Relaxed structures from a DFT study of B at the coincidence interface of Cu(111) with N-terminated TiN(111)

They can include metastable forms and reference structures, such as a clean host or a free molecule. Learned potentials proposed many of the starting structures, and made any amorphous part.

A periodic cell (BCu83N36Ti27), relaxed in r2SCAN with the first 30 atoms held:
147
Lattice="7.5849 4.3791 0 -7.5849 4.3791 0 0 0 22.9093" pbc="T T T"
Ti -0.851 1.461 18.439
Ti -3.37 2.925 18.439
Ti 1.687 2.925 18.439
Ti -5.907 4.39 18.439
Ti -0.851 4.391 18.439
Ti 4.206 4.391 18.439
Ti -3.379 5.839 18.439
Ti 1.677 5.84 18.439
Ti -0.841 7.304 18.439
N -5.062 2.926 19.383
N -0.005 2.925 19.383
N 5.052 2.926 19.383
N -0.005 0.006 19.515
N -2.533 1.466 19.525
N 2.523 1.466 19.525
N -2.533 4.385 19.515
N 2.523 4.385 19.515
N -0.005 5.845 19.525
Cu -1.255 0.756 21.129
Cu -2.557 2.927 21.129
Cu 2.499 2.927 21.129
Cu -6.315 5.093 21.129
Cu -3.784 5.135 21.129
Cu -1.259 5.093 21.129
Cu 1.273 5.135 21.129
Cu 3.798 5.093 21.129
Cu -0.029 7.306 21.129
Cu -5.062 2.926 21.278
Cu -0.005 2.925 21.278
Cu 5.052 2.926 21.278
Cu -1.294 2.194 0.311
Cu 1.253 2.184 0.313
Cu 3.762 2.196 0.312
Cu -5.068 4.396 0.311
Cu -2.545 4.385 0.267
Cu -0.011 4.396 0.31
Cu 2.511 4.383 0.268
Cu 5.045 4.396 0.313
Cu 7.567 4.384 0.267
Cu -1.275 6.562 0.313
Cu 1.235 6.574 0.311
Cu 3.781 6.564 0.313
Cu -0.029 1.46 2.36
Cu 2.499 1.466 2.375
Cu -3.817 3.658 2.361
Cu -1.295 3.658 2.358
Cu 1.24 3.657 2.361
Cu 3.763 3.658 2.366
Cu 6.296 3.655 2.361
Cu -2.559 5.842 2.362
Cu -0.027 5.843 2.373
Cu 2.5 5.839 2.361
Cu 5.028 5.845 2.374
Cu 1.233 8.036 2.361
Cu 1.225 0.734 4.423
Cu -2.567 2.928 4.419
Cu -0.039 2.925 4.418
Cu 2.491 2.927 4.423
Cu 5.02 2.926 4.431
Cu -3.833 5.117 4.426
Cu -1.305 5.116 4.417
Cu 1.229 5.115 4.424
Cu 3.758 5.119 4.43
Cu 6.284 5.114 4.419
Cu -0.038 7.3 4.421
Cu 2.491 7.303 4.421
Cu -1.322 2.192 6.477
Cu 1.219 2.192 6.477
Cu 3.74 2.198 6.491
Cu -5.105 4.385 6.48
Cu -2.579 4.391 6.47
Cu -0.052 4.393 6.466
Cu 2.49 4.388 6.472
Cu 5.018 4.394 6.491
Cu 7.535 4.375 6.467
Cu -1.308 6.569 6.493
Cu 1.215 6.572 6.488
Cu 3.75 6.583 6.494
Cu -0.064 1.443 8.504
Cu -1.337 3.668 8.51
Cu 1.229 3.663 8.495
Cu 3.731 3.656 8.544
Cu -2.604 5.844 8.547
Cu 2.477 5.827 8.538
Cu 1.205 8.037 8.536
Cu 2.464 1.48 8.568
Cu -3.839 3.677 8.55
Cu 6.275 3.651 8.551
Cu -0.058 5.839 8.583
Cu 4.989 5.844 8.597
Cu -0.063 2.928 10.392
Cu 4.997 2.928 10.495
Cu 2.484 7.299 10.487
Cu 1.192 0.738 10.582
Cu -2.578 2.928 10.636
Cu -1.344 5.125 10.628
Cu 1.195 5.101 10.586
Cu 3.701 5.071 10.639
Cu 6.249 5.106 10.634
Cu -3.905 5.166 10.633
Cu -0.029 7.295 10.654
B 1.702 2.923 11.885
N 2.428 1.634 12.15
N 2.426 4.215 12.141
N -2.53 1.462 12.24
N -2.53 4.39 12.229
N 0 0.015 12.263
N 0.225 2.924 12.29
N 0.002 5.836 12.271
N -5.055 2.926 12.377
N 5.034 2.926 12.384
Ti -1.653 2.928 13.288
Ti -4.212 4.394 13.33
Ti 5.905 4.388 13.317
Ti -1.68 5.846 13.315
Ti 3.375 5.844 13.335
Ti 0.831 7.307 13.318
Ti 0.822 1.385 13.488
Ti 3.444 2.928 13.482
Ti 0.823 4.468 13.484
N -0.855 1.473 14.647
N -3.357 2.927 14.596
N -0.854 4.38 14.646
N 1.687 2.926 14.704
N -5.883 4.371 14.662
N 4.216 4.402 14.655
N -3.368 5.829 14.655
N 1.702 5.859 14.663
N -0.842 7.305 14.661
Ti 0.004 0.01 15.887
Ti 2.527 1.469 15.915
Ti 0.004 2.925 15.904
Ti 5.049 2.926 15.885
Ti -2.518 4.399 15.851
Ti 2.527 4.382 15.914
Ti 0.003 5.842 15.887
Ti 5.068 5.831 15.852
Ti 2.511 7.306 15.858
N 0.839 1.462 17.124
N -1.694 2.926 17.107
N 3.37 2.926 17.125
N -4.208 4.383 17.11
N 0.838 4.391 17.123
N 5.896 4.393 17.119
N -1.688 5.838 17.119
N 3.377 5.848 17.11
N 0.843 7.304 17.122

A periodic cell (BCu83N36Ti27), relaxed in r2SCAN with the first 30 atoms held:
147
Lattice="7.5849 4.3791 0 -7.5849 4.3791 0 0 0 22.9093" pbc="T T T"
Ti -0.851 1.461 18.439
Ti -3.37 2.925 18.439
Ti 1.687 2.925 18.439
Ti -5.907 4.39 18.439
Ti -0.851 4.391 18.439
Ti 4.206 4.391 18.439
Ti -3.379 5.839 18.439
Ti 1.677 5.84 18.439
Ti -0.841 7.304 18.439
N -5.062 2.926 19.383
N -0.005 2.925 19.383
N 5.052 2.926 19.383
N -0.005 0.006 19.515
N -2.533 1.466 19.525
N 2.523 1.466 19.525
N -2.533 4.385 19.515
N 2.523 4.385 19.515
N -0.005 5.845 19.525
Cu -1.255 0.756 21.129
Cu -2.557 2.927 21.129
Cu 2.499 2.927 21.129
Cu -6.315 5.093 21.129
Cu -3.784 5.135 21.129
Cu -1.259 5.093 21.129
Cu 1.273 5.135 21.129
Cu 3.798 5.093 21.129
Cu -0.029 7.306 21.129
Cu -5.062 2.926 21.278
Cu -0.005 2.925 21.278
Cu 5.052 2.926 21.278
Cu -0.006 0.008 0.279
Cu -1.282 2.195 0.328
Cu 1.264 2.186 0.328
Cu 3.776 2.194 0.325
Cu -5.055 4.396 0.325
Cu -2.532 4.383 0.28
Cu 0 4.395 0.328
Cu 2.521 4.383 0.279
Cu 5.056 4.396 0.325
Cu -1.264 6.565 0.325
Cu 1.246 6.575 0.325
Cu 3.792 6.563 0.324
Cu -2.536 1.465 2.403
Cu -0.006 1.465 2.396
Cu 2.525 1.465 2.402
Cu -6.329 3.663 2.384
Cu -3.789 3.655 2.384
Cu -1.27 3.656 2.395
Cu 1.26 3.656 2.394
Cu 3.78 3.656 2.384
Cu 6.319 3.661 2.384
Cu -2.531 5.839 2.384
Cu -0.005 5.848 2.402
Cu 2.518 5.838 2.384
Cu -5.06 2.928 4.444
Cu 5.053 2.928 4.446
Cu -1.268 0.745 4.469
Cu 1.263 0.745 4.47
Cu -2.527 2.922 4.47
Cu -0.003 2.928 4.487
Cu 2.519 2.922 4.468
Cu -3.784 5.111 4.456
Cu -1.26 5.114 4.468
Cu 1.253 5.116 4.47
Cu 3.777 5.11 4.457
Cu -0.004 7.32 4.457
Cu -0.003 0.035 6.535
Cu 3.792 2.189 6.514
Cu -5.045 4.389 6.514
Cu -2.507 4.374 6.534
Cu 2.503 4.373 6.534
Cu 5.046 4.39 6.514
Cu -1.261 6.584 6.514
Cu 1.254 6.589 6.515
Cu 3.783 6.565 6.516
Cu -1.264 2.202 6.585
Cu 1.257 2.199 6.584
Cu 0 4.384 6.584
Cu -3.76 3.64 8.571
Cu -6.323 3.696 8.57
Cu 3.771 3.658 8.566
Cu 6.329 3.675 8.566
Cu -5.031 5.83 8.612
Cu -2.52 5.831 8.565
Cu 2.494 5.828 8.571
Cu 5.027 5.834 8.613
Cu 0 5.88 8.613
Cu -0.019 1.507 8.715
Cu 1.238 3.625 8.713
Cu -1.225 3.654 8.713
Cu -5.059 2.927 10.502
Cu 5.054 2.927 10.502
Cu 1.243 0.815 10.679
Cu -2.452 2.906 10.679
B 0.008 2.926 10.706
Cu 2.544 2.913 10.672
Cu -3.791 5.08 10.653
Cu -1.264 5.142 10.674
Cu 1.203 5.059 10.679
Cu 3.757 5.133 10.655
Cu 6.295 5.106 10.673
Cu 0.028 7.327 10.654
N -0.003 2.925 12.126
N -0.001 0.009 12.249
N -2.529 4.383 12.25
N -2.529 1.467 12.257
N 2.525 1.466 12.258
N 2.524 4.385 12.25
N -0.002 5.843 12.257
N -5.059 2.926 12.391
N 5.055 2.925 12.395
Ti 3.359 2.928 13.331
Ti -4.213 4.392 13.33
Ti 5.902 4.394 13.332
Ti -1.684 5.837 13.332
Ti 3.372 5.841 13.33
Ti 0.834 7.306 13.33
Ti 0.852 1.444 13.363
Ti -1.713 2.927 13.363
Ti 0.853 4.409 13.362
N -0.842 1.472 14.634
N -3.372 2.926 14.649
N 1.676 2.926 14.635
N -5.903 4.387 14.649
N -0.842 4.379 14.634
N 1.681 5.843 14.649
N 4.21 4.388 14.66
N -3.376 5.843 14.661
N -0.843 7.305 14.66
Ti -0.009 0.018 15.879
Ti -2.518 1.467 15.878
Ti 2.517 1.476 15.879
Ti -5.06 2.925 15.863
Ti -0.003 2.926 15.878
Ti 5.054 2.926 15.888
Ti -2.518 4.384 15.878
Ti 2.518 4.375 15.879
Ti -0.009 5.833 15.879
N 0.84 1.465 17.113
N -1.691 2.925 17.113
N 3.367 2.926 17.116
N -4.217 4.386 17.107
N 0.84 4.387 17.112
N 5.895 4.386 17.117
N -1.69 5.845 17.116
N 3.367 5.845 17.107
N 0.838 7.305 17.107

A periodic cell (BCu84N36Ti27), relaxed in r2SCAN with the first 30 atoms held:
148
Lattice="7.5849 4.3791 0 -7.5849 4.3791 0 0 0 22.9093" pbc="T T T"
Ti -0.851 1.461 18.439
Ti -3.37 2.925 18.439
Ti 1.687 2.925 18.439
Ti -5.907 4.39 18.439
Ti -0.851 4.391 18.439
Ti 4.206 4.391 18.439
Ti -3.379 5.839 18.439
Ti 1.677 5.84 18.439
Ti -0.841 7.304 18.439
N -5.062 2.926 19.383
N -0.005 2.925 19.383
N 5.052 2.926 19.383
N -0.005 0.006 19.515
N -2.533 1.466 19.525
N 2.523 1.466 19.525
N -2.533 4.385 19.515
N 2.523 4.385 19.515
N -0.005 5.845 19.525
Cu -1.255 0.756 21.129
Cu -2.557 2.927 21.129
Cu 2.499 2.927 21.129
Cu -6.315 5.093 21.129
Cu -3.784 5.135 21.129
Cu -1.259 5.093 21.129
Cu 1.273 5.135 21.129
Cu 3.798 5.093 21.129
Cu -0.029 7.306 21.129
Cu -5.062 2.926 21.278
Cu -0.005 2.925 21.278
Cu 5.052 2.926 21.278
Cu 1.238 2.148 0.3
Cu -1.31 2.161 0.297
Cu -5.083 4.363 0.303
Cu -2.561 4.351 0.256
Cu -0.027 4.362 0.302
Cu 2.495 4.35 0.252
Cu 5.03 4.363 0.304
Cu -3.839 6.54 0.296
Cu -1.292 6.53 0.3
Cu 1.218 6.539 0.292
Cu 3.767 6.529 0.299
Cu -0.033 8.729 0.255
Cu -0.063 1.39 2.334
Cu -3.845 3.589 2.337
Cu -1.325 3.591 2.335
Cu 1.208 3.585 2.332
Cu 3.726 3.591 2.332
Cu -2.592 5.774 2.335
Cu -0.061 5.78 2.343
Cu 2.467 5.772 2.326
Cu -1.324 7.97 2.34
Cu 1.2 7.967 2.329
Cu -5.116 5.773 2.35
Cu 4.997 5.78 2.353
Cu -2.605 2.832 4.389
Cu -0.085 2.817 4.381
Cu 2.438 2.816 4.38
Cu -6.408 5.001 4.382
Cu -3.876 5.013 4.393
Cu -1.35 5.021 4.38
Cu 1.179 5.013 4.366
Cu 3.705 5.017 4.381
Cu 6.231 5.017 4.397
Cu -2.627 7.211 4.385
Cu -0.093 7.208 4.376
Cu 2.447 7.202 4.373
Cu 1.151 2.026 6.423
Cu -5.16 4.241 6.437
Cu -0.107 4.248 6.408
Cu 2.415 4.241 6.397
Cu -2.622 4.265 6.438
Cu -3.921 6.435 6.446
Cu 1.143 6.445 6.397
Cu -1.398 6.462 6.415
Cu 3.702 6.453 6.418
Cu -0.124 8.629 6.433
Cu -1.375 2.064 6.458
Cu 4.934 4.265 6.453
Cu 1.143 3.423 8.413
Cu -0.193 5.696 8.41
Cu 2.41 5.691 8.377
Cu -0.156 1.285 8.518
Cu -3.869 3.509 8.483
Cu -1.381 3.497 8.505
Cu 3.635 3.482 8.485
Cu -5.204 5.632 8.535
Cu -2.684 5.698 8.499
Cu 4.92 5.683 8.548
Cu -1.408 7.889 8.508
Cu 1.106 7.873 8.457
Cu 1.07 4.894 10.246
Cu 2.409 7.148 10.345
Cu -0.124 2.763 10.486
Cu -1.485 4.916 10.545
Cu 3.572 4.899 10.5
Cu -2.68 7.147 10.483
Cu -0.167 7.054 10.512
Cu -2.651 2.695 10.617
Cu 2.377 2.668 10.563
Cu -6.545 4.894 10.588
Cu -3.963 4.918 10.599
Cu 6.14 4.922 10.634
B 1.714 5.884 11.963
N 2.556 1.482 12.246
N -2.528 4.413 12.239
N 0.006 0.022 12.287
N -2.517 1.479 12.292
N 2.452 4.581 12.27
N 0.212 5.873 12.261
N 2.445 7.16 12.32
N 0.028 2.974 12.381
N 5.074 2.954 12.373
Ti 0.856 1.486 13.294
Ti -1.676 2.949 13.296
Ti 3.376 2.965 13.304
Ti -4.21 4.396 13.328
Ti -1.658 5.868 13.309
Ti 5.92 4.423 13.355
Ti 0.812 4.338 13.528
Ti 3.475 5.859 13.519
Ti 0.799 7.402 13.511
N -3.365 5.858 14.603
N -0.831 1.487 14.668
N 1.712 2.927 14.666
N -3.352 2.964 14.662
N -5.879 4.42 14.661
N -0.857 4.41 14.665
N 4.226 4.381 14.677
N 1.696 5.866 14.729
N -0.854 7.314 14.676
Ti 0.011 0.021 15.899
Ti -2.524 1.485 15.9
Ti 2.516 1.48 15.861
Ti -5.051 2.939 15.922
Ti 0.004 2.936 15.897
Ti 5.068 2.947 15.862
Ti -2.512 4.383 15.861
Ti 2.536 4.4 15.926
Ti 0.006 5.861 15.925
N 0.851 1.473 17.126
N -1.689 2.939 17.127
N 3.373 2.927 17.116
N -4.208 4.401 17.115
N 0.843 4.392 17.128
N 5.899 4.391 17.123
N -1.69 5.851 17.116
N 3.379 5.853 17.131
N 0.841 7.318 17.13

A periodic cell (BCu84N36Ti27), relaxed in r2SCAN with the first 30 atoms held:
148
Lattice="7.5849 4.3791 0 -7.5849 4.3791 0 0 0 22.9093" pbc="T T T"
Ti -0.851 1.461 18.439
Ti -3.37 2.925 18.439
Ti 1.687 2.925 18.439
Ti -5.907 4.39 18.439
Ti -0.851 4.391 18.439
Ti 4.206 4.391 18.439
Ti -3.379 5.839 18.439
Ti 1.677 5.84 18.439
Ti -0.841 7.304 18.439
N -5.062 2.926 19.383
N -0.005 2.925 19.383
N 5.052 2.926 19.383
N -0.005 0.006 19.515
N -2.533 1.466 19.525
N 2.523 1.466 19.525
N -2.533 4.385 19.515
N 2.523 4.385 19.515
N -0.005 5.845 19.525
Cu -1.255 0.756 21.129
Cu -2.557 2.927 21.129
Cu 2.499 2.927 21.129
Cu -6.315 5.093 21.129
Cu -3.784 5.135 21.129
Cu -1.259 5.093 21.129
Cu 1.273 5.135 21.129
Cu 3.798 5.093 21.129
Cu -0.029 7.306 21.129
Cu -5.062 2.926 21.278
Cu -0.005 2.925 21.278
Cu 5.052 2.926 21.278
Cu -3.744 2.177 0.296
Cu -1.236 2.187 0.305
Cu 1.312 2.178 0.295
Cu -7.543 4.377 0.252
Cu -5.007 4.391 0.299
Cu -2.486 4.378 0.255
Cu 0.048 4.389 0.3
Cu 2.57 4.378 0.256
Cu 5.104 4.391 0.299
Cu -3.765 6.568 0.303
Cu -1.215 6.557 0.292
Cu 1.292 6.567 0.302
Cu 0.09 1.445 2.332
Cu -6.23 3.646 2.332
Cu -3.695 3.644 2.333
Cu -1.178 3.641 2.34
Cu 1.357 3.641 2.335
Cu 3.877 3.648 2.338
Cu -4.965 5.834 2.35
Cu -2.437 5.829 2.33
Cu 0.088 5.83 2.343
Cu 2.615 5.829 2.335
Cu -1.171 8.024 2.325
Cu -2.442 1.453 2.353
Cu -1.13 0.717 4.381
Cu -4.914 2.912 4.38
Cu -2.393 2.903 4.397
Cu 0.135 2.893 4.385
Cu 2.664 2.912 4.393
Cu -6.175 5.099 4.38
Cu -3.644 5.103 4.382
Cu -1.128 5.09 4.376
Cu 1.395 5.095 4.38
Cu 3.917 5.102 4.39
Cu -2.393 7.292 4.372
Cu 0.138 7.289 4.366
Cu 1.458 2.164 6.445
Cu 0.174 4.335 6.416
Cu -7.394 4.366 6.398
Cu -4.844 4.38 6.423
Cu -2.34 4.353 6.432
Cu 2.688 4.371 6.439
Cu 5.217 4.377 6.419
Cu -1.081 6.544 6.396
Cu -3.606 6.565 6.436
Cu 1.448 6.559 6.409
Cu -3.614 2.173 6.458
Cu -1.089 2.157 6.454
Cu -6.047 3.675 8.415
Cu 0.24 5.764 8.411
Cu -1.06 8.019 8.378
Cu -2.306 1.438 8.549
Cu 0.242 1.425 8.485
Cu -3.546 3.62 8.517
Cu -1.053 3.612 8.508
Cu 1.481 3.604 8.499
Cu 3.97 3.672 8.482
Cu -4.785 5.834 8.533
Cu -2.296 5.798 8.455
Cu 2.737 5.832 8.505
Cu -2.325 7.287 10.344
Cu 0.297 7.258 10.251
Cu -0.955 0.662 10.5
Cu -4.844 2.907 10.487
Cu 0.222 2.881 10.484
Cu 1.559 5.032 10.545
Cu -0.95 5.106 10.508
Cu -2.26 2.876 10.635
Cu 2.793 2.886 10.599
Cu -3.477 5.038 10.585
Cu -6.008 5.122 10.56
Cu 4.067 5.133 10.616
B -0.895 7.31 11.963
N 2.498 1.486 12.247
N 2.501 4.375 12.242
N -2.548 1.474 12.293
N -2.548 4.386 12.288
N -0.134 6.017 12.264
N -2.365 7.307 12.32
N -0.135 8.603 12.269
N -0.038 2.93 12.372
N 2.469 7.309 12.38
Ti 0.803 1.459 13.306
Ti 3.359 2.931 13.329
Ti -4.241 4.395 13.291
Ti 0.806 4.404 13.307
Ti 3.344 5.849 13.296
Ti -1.731 2.932 13.358
Ti 5.832 4.475 13.515
Ti -1.752 5.764 13.515
Ti 0.896 7.309 13.526
N 1.667 2.93 14.604
N -0.85 1.482 14.678
N -3.4 2.929 14.668
N -5.918 4.412 14.666
N -0.849 4.375 14.676
N 4.168 4.387 14.662
N -3.416 5.849 14.662
N 1.667 5.826 14.666
N -0.87 7.308 14.73
Ti -5.072 2.928 15.896
Ti -0.031 2.929 15.863
Ti 5.037 2.928 15.922
Ti -2.551 4.392 15.9
Ti 2.518 4.404 15.861
Ti 7.562 4.389 15.926
Ti -5.067 5.832 15.861
Ti -0.023 5.845 15.926
Ti 5.033 5.844 15.901
N 0.834 1.471 17.116
N -1.696 2.927 17.124
N 3.349 2.927 17.115
N -4.231 4.394 17.127
N 0.834 4.384 17.116
N 5.883 4.393 17.13
N -1.702 5.841 17.131
N 3.354 5.841 17.127
N 0.831 7.306 17.128

A periodic cell (BCu84N36Ti27), relaxed in r2SCAN with the first 30 atoms held:
148
Lattice="7.5849 4.3791 0 -7.5849 4.3791 0 0 0 22.9093" pbc="T T T"
Ti -0.851 1.461 18.439
Ti -3.37 2.925 18.439
Ti 1.687 2.925 18.439
Ti -5.907 4.39 18.439
Ti -0.851 4.391 18.439
Ti 4.206 4.391 18.439
Ti -3.379 5.839 18.439
Ti 1.677 5.84 18.439
Ti -0.841 7.304 18.439
N -5.062 2.926 19.383
N -0.005 2.925 19.383
N 5.052 2.926 19.383
N -0.005 0.006 19.515
N -2.533 1.466 19.525
N 2.523 1.466 19.525
N -2.533 4.385 19.515
N 2.523 4.385 19.515
N -0.005 5.845 19.525
Cu -1.255 0.756 21.129
Cu -2.557 2.927 21.129
Cu 2.499 2.927 21.129
Cu -6.315 5.093 21.129
Cu -3.784 5.135 21.129
Cu -1.259 5.093 21.129
Cu 1.273 5.135 21.129
Cu 3.798 5.093 21.129
Cu -0.029 7.306 21.129
Cu -5.062 2.926 21.278
Cu -0.005 2.925 21.278
Cu 5.052 2.926 21.278
Cu -0.038 0.052 0.254
Cu -3.824 2.231 0.305
Cu -1.316 2.241 0.296
Cu 1.232 2.232 0.302
Cu 3.738 2.244 0.291
Cu -5.089 4.441 0.295
Cu -2.569 4.431 0.252
Cu -0.034 4.444 0.292
Cu 2.489 4.433 0.251
Cu 5.026 4.445 0.292
Cu -1.295 6.61 0.302
Cu 1.211 6.621 0.298
Cu -2.596 1.559 2.348
Cu -0.071 1.557 2.331
Cu 2.458 1.559 2.338
Cu -6.393 3.75 2.333
Cu -3.861 3.746 2.338
Cu -1.344 3.753 2.325
Cu 1.193 3.755 2.326
Cu 3.718 3.756 2.32
Cu 6.258 3.752 2.332
Cu -2.607 5.937 2.322
Cu -0.074 5.94 2.347
Cu 2.454 5.935 2.335
Cu -1.352 0.881 4.381
Cu 1.166 0.875 4.373
Cu -5.16 3.056 4.391
Cu -2.633 3.059 4.393
Cu -0.113 3.072 4.368
Cu 2.424 3.069 4.358
Cu 4.955 3.071 4.361
Cu -3.898 5.251 4.37
Cu -1.386 5.263 4.364
Cu 1.154 5.26 4.378
Cu 3.692 5.255 4.376
Cu -0.097 7.446 4.392
Cu -0.108 0.196 6.431
Cu 1.119 2.387 6.391
Cu 3.657 2.378 6.389
Cu -5.186 4.56 6.417
Cu -2.677 4.56 6.417
Cu -0.176 4.597 6.391
Cu 2.387 4.572 6.393
Cu 4.951 4.587 6.399
Cu -1.404 6.771 6.421
Cu -3.93 2.36 6.456
Cu -1.398 2.384 6.45
Cu 1.127 6.751 6.467
Cu 2.333 1.708 8.415
Cu 1.015 3.932 8.364
Cu 3.685 3.914 8.364
Cu -2.699 6.046 8.438
Cu -2.692 1.711 8.539
Cu -0.161 1.695 8.499
Cu -6.454 3.89 8.507
Cu -3.96 3.867 8.481
Cu -1.448 3.898 8.494
Cu 6.201 3.917 8.461
Cu 2.354 6.022 8.533
Cu -0.206 6.114 8.526
Cu 2.299 3.375 10.215
Cu 4.924 3.167 10.351
Cu -4.074 5.402 10.432
Cu -5.21 3.162 10.487
Cu -0.159 3.176 10.463
Cu -1.488 1.023 10.572
Cu 1.068 1.025 10.575
Cu -2.69 3.264 10.581
Cu -1.471 5.385 10.593
Cu 0.987 5.433 10.553
Cu 3.638 5.403 10.615
Cu -0.165 7.642 10.575
B 3.428 2.841 11.784
N 2.672 1.585 12.289
N 0.049 2.883 12.348
N 4.878 2.893 12.34
N 2.656 4.148 12.251
N -7.537 4.39 12.26
N -2.493 4.387 12.264
N 0 5.803 12.27
N 5.043 5.789 12.261
N 2.568 7.256 12.366
Ti -1.66 2.896 13.302
Ti -4.184 4.355 13.305
Ti 0.884 4.35 13.282
Ti 5.922 4.358 13.288
Ti 0.863 7.276 13.306
Ti 0.873 1.439 13.364
Ti -1.661 5.809 13.354
Ti 3.4 5.81 13.371
Ti 3.39 2.906 13.808
N -0.831 1.444 14.634
N -3.344 2.902 14.64
N -5.874 4.369 14.64
N -0.829 4.358 14.638
N 1.7 5.81 14.637
N -0.837 7.288 14.629
N 1.655 2.909 14.734
N 4.258 4.404 14.733
N -3.336 5.781 14.735
Ti 0.021 2.917 15.875
Ti -2.531 4.372 15.88
Ti 2.518 4.392 15.946
Ti 0.019 5.837 15.861
Ti 5.067 5.814 15.877
Ti -2.488 7.294 15.945
Ti 2.528 7.291 15.867
Ti 0.015 8.736 15.863
Ti -5.058 5.802 15.951
N 0.833 1.453 17.125
N -1.682 2.914 17.113
N 3.374 2.915 17.138
N -4.202 4.362 17.13
N 0.833 4.381 17.127
N 5.916 4.386 17.13
N -1.671 5.823 17.124
N 3.384 5.846 17.125
N 0.844 7.293 17.113

A periodic cell (BCu83N36Ti27), relaxed in r2SCAN with the first 30 atoms held:
147
Lattice="7.5849 4.3791 0 -7.5849 4.3791 0 0 0 22.9093" pbc="T T T"
Ti -0.851 1.461 18.439
Ti -3.37 2.925 18.439
Ti 1.687 2.925 18.439
Ti -5.907 4.39 18.439
Ti -0.851 4.391 18.439
Ti 4.206 4.391 18.439
Ti -3.379 5.839 18.439
Ti 1.677 5.84 18.439
Ti -0.841 7.304 18.439
N -5.062 2.926 19.383
N -0.005 2.925 19.383
N 5.052 2.926 19.383
N -0.005 0.006 19.515
N -2.533 1.466 19.525
N 2.523 1.466 19.525
N -2.533 4.385 19.515
N 2.523 4.385 19.515
N -0.005 5.845 19.525
Cu -1.255 0.756 21.129
Cu -2.557 2.927 21.129
Cu 2.499 2.927 21.129
Cu -6.315 5.093 21.129
Cu -3.784 5.135 21.129
Cu -1.259 5.093 21.129
Cu 1.273 5.135 21.129
Cu 3.798 5.093 21.129
Cu -0.029 7.306 21.129
Cu -5.062 2.926 21.278
Cu -0.005 2.925 21.278
Cu 5.052 2.926 21.278
Cu -1.28 2.195 0.314
Cu 1.271 2.182 0.314
Cu 3.782 2.195 0.323
Cu -5.051 4.397 0.315
Cu -2.529 4.386 0.272
Cu 0.008 4.391 0.315
Cu 2.53 4.382 0.272
Cu 5.061 4.394 0.318
Cu 7.58 4.381 0.27
Cu -1.261 6.561 0.318
Cu 1.251 6.57 0.314
Cu 3.796 6.565 0.315
Cu -2.528 1.467 2.375
Cu 0 1.457 2.357
Cu 2.538 1.466 2.384
Cu 1.282 3.648 2.369
Cu -6.322 3.653 2.358
Cu -3.785 3.665 2.369
Cu -1.262 3.658 2.363
Cu 3.798 3.655 2.386
Cu -2.523 5.841 2.387
Cu 0.006 5.836 2.375
Cu 2.534 5.836 2.364
Cu -1.264 8.027 2.374
Cu -1.265 0.731 4.416
Cu -5.044 2.922 4.414
Cu -2.521 2.935 4.423
Cu 0.012 2.924 4.412
Cu -6.313 5.109 4.405
Cu -1.241 5.108 4.443
Cu 1.285 5.102 4.425
Cu 3.806 5.123 4.443
Cu 0.004 7.29 4.417
Cu 2.556 2.917 4.463
Cu -3.778 5.129 4.463
Cu -2.53 7.294 4.488
Cu 0.006 8.752 6.438
Cu -3.771 2.225 6.511
Cu -1.261 2.209 6.461
Cu 1.262 2.169 6.453
Cu -5.063 4.379 6.457
Cu -2.498 4.394 6.489
Cu 0.055 4.368 6.514
Cu 2.563 4.386 6.491
Cu 5.075 4.397 6.51
Cu -1.236 6.56 6.51
Cu 1.288 6.555 6.466
Cu -3.856 6.528 6.687
Cu -0.02 1.474 8.456
Cu -1.197 3.698 8.547
Cu -3.811 3.849 8.55
Cu 1.29 8.009 8.462
Cu -1.174 8.057 8.539
Cu -2.489 1.549 8.593
Cu 1.467 3.471 8.556
Cu 3.897 3.722 8.595
Cu 0.106 5.813 8.593
Cu -2.425 5.87 8.596
Cu 2.598 5.854 8.55
B -4.488 6.162 8.95
Cu 1.57 0.925 10.161
Cu 0.102 2.948 10.483
Cu -4.969 2.975 10.486
Cu -2.38 7.371 10.528
Cu -1.076 0.767 10.639
Cu -2.398 2.985 10.631
Cu 1.38 5.122 10.629
Cu 0.171 7.397 10.626
Cu 2.705 3 10.701
Cu -3.653 5.153 10.692
Cu -1.114 5.193 10.662
Cu 3.936 5.217 10.66
N -2.533 1.478 12.27
N 2.534 1.474 12.268
N -2.525 4.382 12.252
N 2.534 4.379 12.255
N -0.001 5.851 12.269
N -0.013 8.745 12.263
N -5.062 2.927 12.382
N -0.008 2.927 12.378
N 5.048 2.922 12.407
Ti 0.847 1.454 13.272
Ti -4.219 4.393 13.324
Ti 0.844 4.391 13.327
Ti 5.894 4.393 13.326
Ti -1.683 5.841 13.344
Ti 3.366 5.845 13.338
Ti 0.832 7.309 13.338
Ti -1.697 2.925 13.351
Ti 3.365 2.926 13.377
N -0.847 1.462 14.654
N -3.376 2.928 14.658
N 1.678 2.922 14.657
N -5.906 4.39 14.652
N -0.847 4.386 14.659
N 4.208 4.389 14.665
N -3.375 5.841 14.665
N 1.679 5.842 14.656
N -0.847 7.304 14.665
Ti -0.005 0.009 15.881
Ti 2.52 1.463 15.886
Ti -5.06 2.922 15.888
Ti -0.001 2.923 15.882
Ti 5.053 2.926 15.894
Ti -2.536 4.385 15.889
Ti 2.521 4.388 15.892
Ti -0.001 5.84 15.89
Ti 5.047 5.843 15.89
N 0.838 1.464 17.116
N -1.691 2.924 17.114
N 3.364 2.923 17.116
N -4.219 4.387 17.116
N 0.838 4.385 17.118
N 5.897 4.388 17.116
N -1.689 5.843 17.117
N 3.367 5.844 17.119
N 0.836 7.306 17.114
